Relaxed crystal structures

GaSn3As5 (R3m), relaxed in r2SCAN+rVV10:
{"group": "R3m", "cell": {"a": 4.067, "c": 97.174}, "sites": [["Ga", "3a", 0, 0, 0], ["Ga", "3a", 0, 0, 0.3001], ["Sn", "3a", 0, 0, 0.4663], ["Sn", "3a", 0, 0, 0.5175], ["Sn", "3a", 0, 0, 0.5467], ["Sn", "3a", 0, 0, 0.5979], ["Sn", "3a", 0, 0, 0.7049], ["Sn", "3a", 0, 0, 0.7593], ["As", "3a", 0, 0, 0.0249], ["As", "3a", 0, 0, 0.0717], ["As", "3a", 0, 0, 0.1453], ["As", "3a", 0, 0, 0.2258], ["As", "3a", 0, 0, 0.3251], ["As", "3a", 0, 0, 0.3927], ["As", "3a", 0, 0, 0.4395], ["As", "3a", 0, 0, 0.6251], ["As", "3a", 0, 0, 0.8385], ["As", "3a", 0, 0, 0.9191]]}

GaSn3As5 (P3m1), relaxed in r2SCAN+rVV10:
{"group": "P3m1", "cell": {"a": 4.09, "c": 16.195}, "sites": [["As", "1a", 0, 0, 0], ["Sn", "1b", "1/3", "2/3", 0.0738], ["As", "1b", "1/3", "2/3", 0.234], ["Sn", "1c", "2/3", "1/3", 0.3205], ["As", "1a", 0, 0, 0.4061], ["Ga", "1a", 0, 0, 0.5546], ["As", "1b", "1/3", "2/3", 0.6045], ["Sn", "1b", "1/3", "2/3", 0.767], ["As", "1c", "2/3", "1/3", 0.8397]]}

GaSn3As5 (C222), relaxed in r2SCAN+rVV10:
{"group": "C222", "cell": {"a": 5.729, "b": 28.839, "c": 5.756}, "sites": [["Sn", "2a", 0, 0, 0], ["Sn", "2c", 0.5, 0, 0.5], ["Sn", "4g", 0, 0.6006, 0], ["Ga", "4g", 0, 0.1956, 0], ["Sn", "4h", 0, 0.6967, 0.5], ["As", "8l", 0.2127, 0.0575, 0.2873], ["As", "8l", 0.7971, 0.1442, 0.2764], ["As", "4k", 0.25, 0.25, 0.2243]]}

GaSn3As5 (P3m1), relaxed in r2SCAN+rVV10:
{"group": "P3m1", "cell": {"a": 4.011, "c": 119.928}, "sites": [["Ga", "1a", 0, 0, 0], ["Ga", "1b", "1/3", "2/3", 0.0271], ["Ga", "1c", "2/3", "1/3", 0.0543], ["Ga", "1a", 0, 0, 0.0814], ["Ga", "1b", "1/3", "2/3", 0.1085], ["Ga", "1c", "2/3", "1/3", 0.1356], ["Ga", "1a", 0, 0, 0.1627], ["Ga", "1b", "1/3", "2/3", 0.1899], ["As", "1b", "1/3", "2/3", 0.0068], ["As", "1c", "2/3", "1/3", 0.0339], ["As", "1a", 0, 0, 0.061], ["As", "1b", "1/3", "2/3", 0.0882], ["As", "1c", "2/3", "1/3", 0.1153], ["As", "1a", 0, 0, 0.1424], ["As", "1b", "1/3", "2/3", 0.1696], ["As", "1c", "2/3", "1/3", 0.1967], ["Sn", "1c", "2/3", "1/3", 0.2189], ["As", "1a", 0, 0, 0.2289], ["As", "1b", "1/3", "2/3", 0.2478], ["As", "1c", "2/3", "1/3", 0.2578], ["As", "1a", 0, 0, 0.2751], ["As", "1b", "1/3", "2/3", 0.285], ["As", "1c", "2/3", "1/3", 0.3023], ["As", "1a", 0, 0, 0.3122], ["As", "1b", "1/3", "2/3", 0.3291], ["As", "1c", "2/3", "1/3", 0.3391], ["Sn", "1a", 0, 0, 0.3567], ["As", "1b", "1/3", "2/3", 0.369], ["Sn", "1c", "2/3", "1/3", 0.3846], ["As", "1a", 0, 0, 0.3983], ["Sn", "1b", "1/3", "2/3", 0.4121], ["As", "1c", "2/3", "1/3", 0.4267], ["Sn", "1a", 0, 0, 0.4399], ["As", "1b", "1/3", "2/3", 0.4544], ["Sn", "1c", "2/3", "1/3", 0.4678], ["As", "1a", 0, 0, 0.4818], ["Sn", "1b", "1/3", "2/3", 0.4956], ["As", "1c", "2/3", "1/3", 0.5094], ["Sn", "1a", 0, 0, 0.5234], ["As", "1b", "1/3", "2/3", 0.5372], ["Sn", "1c", "2/3", "1/3", 0.5512], ["As", "1a", 0, 0, 0.565], ["Sn", "1b", "1/3", "2/3", 0.579], ["As", "1c", "2/3", "1/3", 0.5928], ["Sn", "1a", 0, 0, 0.6067], ["As", "1b", "1/3", "2/3", 0.6206], ["Sn", "1c", "2/3", "1/3", 0.6345], ["As", "1a", 0, 0, 0.6485], ["Sn", "1b", "1/3", "2/3", 0.6623], ["As", "1c", "2/3", "1/3", 0.6762], ["Sn", "1a", 0, 0, 0.6901], ["As", "1b", "1/3", "2/3", 0.704], ["Sn", "1c", "2/3", "1/3", 0.7179], ["As", "1a", 0, 0, 0.7317], ["Sn", "1b", "1/3", "2/3", 0.7457], ["As", "1c", "2/3", "1/3", 0.7595], ["Sn", "1a", 0, 0, 0.7734], ["As", "1b", "1/3", "2/3", 0.7873], ["Sn", "1c", "2/3", "1/3", 0.8012], ["As", "1a", 0, 0, 0.8151], ["Sn", "1b", "1/3", "2/3", 0.829], ["As", "1c", "2/3", "1/3", 0.8429], ["Sn", "1a", 0, 0, 0.8568], ["As", "1b", "1/3", "2/3", 0.8706], ["Sn", "1c", "2/3", "1/3", 0.8846], ["As", "1a", 0, 0, 0.8984], ["Sn", "1b", "1/3", "2/3", 0.9123], ["As", "1c", "2/3", "1/3", 0.9259], ["Sn", "1a", 0, 0, 0.9403], ["As", "1b", "1/3", "2/3", 0.953], ["Sn", "1c", "2/3", "1/3", 0.9686], ["As", "1a", 0, 0, 0.9797]]}

GaSn3As5 (P222), relaxed in r2SCAN+rVV10:
{"group": "P222", "cell": {"a": 5.736, "b": 5.747, "c": 57.641}, "sites": [["Ga", "1a", 0, 0, 0], ["Ga", "1e", 0.5, 0.5, 0], ["Ga", "2s", 0, 0.5, 0.0484], ["Ga", "2r", 0.5, 0, 0.0482], ["Ga", "2q", 0, 0, 0.0994], ["Sn", "2t", 0.5, 0.5, 0.0993], ["Sn", "2r", 0.5, 0, 0.1473], ["Sn", "2q", 0, 0, 0.1975], ["Sn", "2t", 0.5, 0.5, 0.1977], ["Sn", "2r", 0.5, 0, 0.248], ["Sn", "2q", 0, 0, 0.2984], ["Sn", "2t", 0.5, 0.5, 0.2984], ["Sn", "2r", 0.5, 0, 0.3488], ["Sn", "2q", 0, 0, 0.3992], ["Sn", "2t", 0.5, 0.5, 0.3992], ["Sn", "2r", 0.5, 0, 0.4496], ["Sn", "1d", 0, 0, 0.5], ["Sn", "1h", 0.5, 0.5, 0.5], ["As", "4u", 0.2504, 0.2509, 0.0241], ["As", "4u", 0.7606, 0.238, 0.0723], ["As", "4u", 0.2035, 0.274, 0.1253], ["As", "4u", 0.7869, 0.288, 0.1688], ["As", "4u", 0.2125, 0.2865, 0.2264], ["As", "4u", 0.7869, 0.2868, 0.2696], ["As", "4u", 0.213, 0.2867, 0.3272], ["As", "4u", 0.787, 0.2868, 0.3704], ["As", "4u", 0.213, 0.2868, 0.428], ["As", "4u", 0.787, 0.2868, 0.4712]]}

GaSn3As5 (P-4), relaxed in r2SCAN+rVV10:
{"group": "P-4", "cell": {"a": 5.737, "c": 57.694}, "sites": [["Ga", "1a", 0, 0, 0], ["Ga", "1c", 0.5, 0.5, 0], ["Ga", "2g", 0, 0.5, 0.0484], ["Ga", "2g", 0, 0.5, 0.9518], ["Ga", "2e", 0, 0, 0.0994], ["Sn", "2f", 0.5, 0.5, 0.0993], ["Sn", "2g", 0, 0.5, 0.8526], ["Sn", "2e", 0, 0, 0.1975], ["Sn", "2f", 0.5, 0.5, 0.1976], ["Sn", "2g", 0, 0.5, 0.2479], ["Sn", "2e", 0, 0, 0.2983], ["Sn", "2f", 0.5, 0.5, 0.2984], ["Sn", "2g", 0, 0.5, 0.6512], ["Sn", "2e", 0, 0, 0.3992], ["Sn", "2f", 0.5, 0.5, 0.3992], ["Sn", "2g", 0, 0.5, 0.4496], ["Sn", "1b", 0, 0, 0.5], ["Sn", "1d", 0.5, 0.5, 0.5], ["As", "4h", 0.2503, 0.2509, 0.0241], ["As", "4h", 0.7608, 0.238, 0.0723], ["As", "4h", 0.2038, 0.2742, 0.1253], ["As", "4h", 0.7884, 0.2897, 0.1688], ["As", "4h", 0.2879, 0.2112, 0.2263], ["As", "4h", 0.7118, 0.212, 0.2696], ["As", "4h", 0.2118, 0.2881, 0.3271], ["As", "4h", 0.7882, 0.2882, 0.3704], ["As", "4h", 0.2881, 0.2118, 0.4279], ["As", "4h", 0.7118, 0.2118, 0.4712]]}

GaSn3As5 (P3m1), relaxed in r2SCAN+rVV10:
{"group": "P3m1", "cell": {"a": 8.057, "c": 31.023}, "sites": [["Ga", "1a", 0, 0, 0], ["Ga", "3d", 0.5001, 0.4999, 0.0004], ["As", "1c", "2/3", "1/3", 0.027], ["As", "3d", 0.1664, 0.8336, 0.0267], ["Ga", "1c", "2/3", "1/3", 0.1054], ["Ga", "3d", 0.1668, 0.8332, 0.1051], ["As", "1b", "1/3", "2/3", 0.1313], ["As", "3d", 0.8334, 0.1666, 0.1318], ["Sn", "1b", "1/3", "2/3", 0.217], ["Sn", "3d", 0.8347, 0.1653, 0.217], ["As", "1a", 0, 0, 0.2572], ["As", "3d", 0.5014, 0.4986, 0.2556], ["Sn", "1c", "2/3", "1/3", 0.3294], ["As", "3d", 0.1589, 0.8411, 0.3336], ["Sn", "1b", "1/3", "2/3", 0.3776], ["As", "3d", 0.8451, 0.1549, 0.3718], ["Sn", "1a", 0, 0, 0.44], ["As", "3d", 0.4872, 0.5128, 0.4451], ["Sn", "1c", "2/3", "1/3", 0.4863], ["As", "3d", 0.1763, 0.8237, 0.4853], ["Sn", "1b", "1/3", "2/3", 0.5552], ["Sn", "3d", 0.8309, 0.1691, 0.5558], ["As", "1a", 0, 0, 0.602], ["As", "3d", 0.5005, 0.4995, 0.6028], ["Sn", "1c", "2/3", "1/3", 0.6644], ["Sn", "3d", 0.166, 0.834, 0.6638], ["As", "1b", "1/3", "2/3", 0.7139], ["As", "3d", 0.8338, 0.1662, 0.7144], ["Sn", "1a", 0, 0, 0.7713], ["Sn", "3d", 0.4996, 0.5004, 0.7708], ["As", "1c", "2/3", "1/3", 0.821], ["As", "3d", 0.1667, 0.8333, 0.8216], ["Sn", "1b", "1/3", "2/3", 0.8789], ["Sn", "3d", 0.8332, 0.1668, 0.8785], ["As", "1a", 0, 0, 0.9219], ["As", "3d", 0.5001, 0.4999, 0.9223]]}

GaSn3As5 (Cm), relaxed in r2SCAN+rVV10:
{"group": "Cm", "cell": {"a": 7.036, "b": 4.007, "c": 118.918, "beta": 90.63}, "sites": [["Ga", "2a", 0, 0, 0], ["Ga", "2a", 0.3361, 0, 0.0273], ["Ga", "2a", 0.6723, 0, 0.0546], ["Ga", "2a", 0.0085, 0, 0.0819], ["Ga", "2a", 0.3448, 0, 0.1092], ["Ga", "2a", 0.681, 0, 0.1364], ["Ga", "2a", 0.0173, 0, 0.1637], ["Ga", "2a", 0.3531, 0, 0.1911], ["As", "2a", 0.3331, 0, 0.0067], ["As", "2a", 0.6692, 0, 0.0341], ["As", "2a", 0.0055, 0, 0.0613], ["As", "2a", 0.3417, 0, 0.0886], ["As", "2a", 0.6779, 0, 0.1159], ["As", "2a", 0.0142, 0, 0.1432], ["As", "2a", 0.3505, 0, 0.1705], ["As", "2a", 0.6864, 0, 0.1979], ["Sn", "2a", 0.6987, 0, 0.2204], ["As", "2a", 0.0325, 0, 0.2308], ["Sn", "2a", 0.3605, 0, 0.2499], ["As", "2a", 0.6951, 0, 0.2619], ["Sn", "2a", 0.0299, 0, 0.2783], ["As", "2a", 0.3644, 0, 0.2916], ["Sn", "2a", 0.6994, 0, 0.3059], ["As", "2a", 0.0343, 0, 0.3202], ["Sn", "2a", 0.3688, 0, 0.3337], ["As", "2a", 0.7039, 0, 0.3482], ["Sn", "2a", 0.0384, 0, 0.3617], ["As", "2a", 0.3734, 0, 0.3759], ["Sn", "2a", 0.7078, 0, 0.3897], ["As", "2a", 0.0424, 0, 0.4035], ["Sn", "2a", 0.3775, 0, 0.4176], ["As", "2a", 0.7109, 0, 0.4314], ["Sn", "2a", 0.0478, 0, 0.4454], ["As", "2a", 0.3806, 0, 0.4594], ["Sn", "2a", 0.7181, 0, 0.4733], ["As", "2a", 0.0556, 0, 0.4874], ["Sn", "2a", 0.3865, 0, 0.5012], ["As", "2a", 0.7397, 0, 0.5151], ["Sn", "2a", 0.0502, 0, 0.5293], ["As", "2a", 0.419, 0, 0.5425], ["As", "2a", 0.6803, 0, 0.5567], ["As", "2a", 0.0604, 0, 0.5683], ["As", "2a", 0.3276, 0, 0.5822], ["As", "2a", 0.7118, 0, 0.5939], ["As", "2a", 0.9807, 0, 0.6078], ["As", "2a", 0.3644, 0, 0.6194], ["As", "2a", 0.6377, 0, 0.6333], ["As", "2a", 0.0235, 0, 0.6448], ["Sn", "2a", 0.3091, 0, 0.6606], ["As", "2a", 0.6566, 0, 0.673], ["Sn", "2a", -0.0378, 0, 0.6889], ["As", "2a", 0.2973, 0, 0.7019], ["Sn", "2a", 0.6314, 0, 0.7167], ["As", "2a", -0.0379, 0, 0.7306], ["Sn", "2a", 0.3002, 0, 0.7445], ["As", "2a", 0.6324, 0, 0.7587], ["Sn", "2a", -0.031, 0, 0.7723], ["As", "2a", 0.304, 0, 0.7865], ["Sn", "2a", 0.6392, 0, 0.8003], ["As", "2a", -0.0252, 0, 0.8142], ["Sn", "2a", 0.3094, 0, 0.8282], ["As", "2a", 0.6445, 0, 0.842], ["Sn", "2a", -0.0206, 0, 0.8561], ["As", "2a", 0.3139, 0, 0.87], ["Sn", "2a", 0.6491, 0, 0.8839], ["As", "2a", -0.0167, 0, 0.8979], ["Sn", "2a", 0.3192, 0, 0.9119], ["As", "2a", 0.6529, 0, 0.9254], ["Sn", "2a", -0.0101, 0, 0.94], ["As", "2a", 0.3237, 0, 0.9527], ["Sn", "2a", 0.6619, 0, 0.9684], ["As", "2a", -0.0044, 0, 0.9795]]}

GaSn3As5 (P1), relaxed in r2SCAN+rVV10:
{"group": "P1", "cell": {"a": 12.856, "b": 12.846, "c": 5.755, "alpha": 89.94, "beta": 90.1, "gamma": 90.06}, "sites": [["Ga", "1a", 0, 0, 0], ["Ga", "1a", 0.2072, 0.8957, 0.4953], ["Ga", "1a", 0.7912, 0.1008, 0.5051], ["Ga", "1a", 0.0999, 0.2008, 0.5001], ["Sn", "1a", 0.2979, 0.0968, -0.0184], ["Sn", "1a", 0.6922, 0.8971, -0.0186], ["Sn", "1a", 0.1025, 0.6918, 0.0182], ["Sn", "1a", 0.4971, 0.4947, -0.0002], ["Sn", "1a", 0.8975, 0.295, 0.0192], ["Sn", "1a", 0.5985, 0.6939, 0.497], ["Sn", "1a", -0.0011, 0.4904, 0.5066], ["Sn", "1a", 0.3919, 0.2956, 0.4971], ["Sn", "1a", 0.4964, -0.0023, 0.4937], ["Sn", "1a", 0.8969, 0.7906, 0.5], ["Sn", "1a", 0.299, 0.5995, 0.5034], ["Sn", "1a", 0.6966, 0.3901, 0.5036], ["As", "1a", 0.1435, 0.0452, 0.2626], ["As", "1a", 0.8497, 0.9552, 0.2487], ["As", "1a", 0.0558, 0.8534, 0.7516], ["As", "1a", 0.9491, 0.1414, 0.7367], ["As", "1a", 0.5254, 0.8377, 0.2115], ["As", "1a", 0.2689, 0.7603, 0.2271], ["As", "1a", 0.443, 0.6697, 0.7905], ["As", "1a", 0.3506, 0.9238, 0.7716], ["As", "1a", 0.9262, 0.6348, 0.2138], ["As", "1a", 0.6704, 0.5489, 0.2161], ["As", "1a", 0.8398, 0.4641, 0.7904], ["As", "1a", 0.7558, 0.7222, 0.7905], ["As", "1a", 0.3234, 0.4421, 0.2135], ["As", "1a", 0.0716, 0.3457, 0.2262], ["As", "1a", 0.2318, 0.2653, 0.7743], ["As", "1a", 0.1576, 0.5232, 0.7901], ["As", "1a", 0.7277, 0.2307, 0.2249], ["As", "1a", 0.4674, 0.1554, 0.2064], ["As", "1a", 0.6443, 0.0701, 0.7703], ["As", "1a", 0.5505, 0.3211, 0.7863]]}

GaSn3As5 (P21), relaxed in r2SCAN+rVV10:
{"group": "P2_1", "cell": {"a": 4.09, "b": 5.634, "c": 37.398, "beta": 91.29}, "sites": [["Ga", "2a", 0.2344, 0, 0.422], ["Ga", "2a", 0.2556, 0.0015, 0.5274], ["Sn", "2a", 0.101, 0.4604, 0.1112], ["Sn", "2a", 0.2046, 0.4669, 0.2255], ["Sn", "2a", 0.2778, 0.0494, 0.6478], ["Sn", "2a", 0.2846, 0.4818, 0.7232], ["Sn", "2a", 0.3452, 0.4619, 0.833], ["Sn", "2a", 0.4457, 0.4598, 0.9448], ["As", "2a", 0.0296, 0.4591, 0.0028], ["As", "2a", 0.035, 0.9603, 0.1049], ["As", "2a", 0.1518, 0.9634, 0.2161], ["As", "2a", 0.2184, 0.906, 0.3259], ["As", "2a", 0.2244, 0.238, 0.3665], ["As", "2a", 0.2448, 0.2579, 0.4743], ["As", "2a", 0.2663, 0.2534, 0.5807], ["As", "2a", 0.29, 0.9665, 0.7267], ["As", "2a", 0.4035, 0.9622, 0.841], ["As", "2a", 0.4555, 0.4599, 0.0492]]}
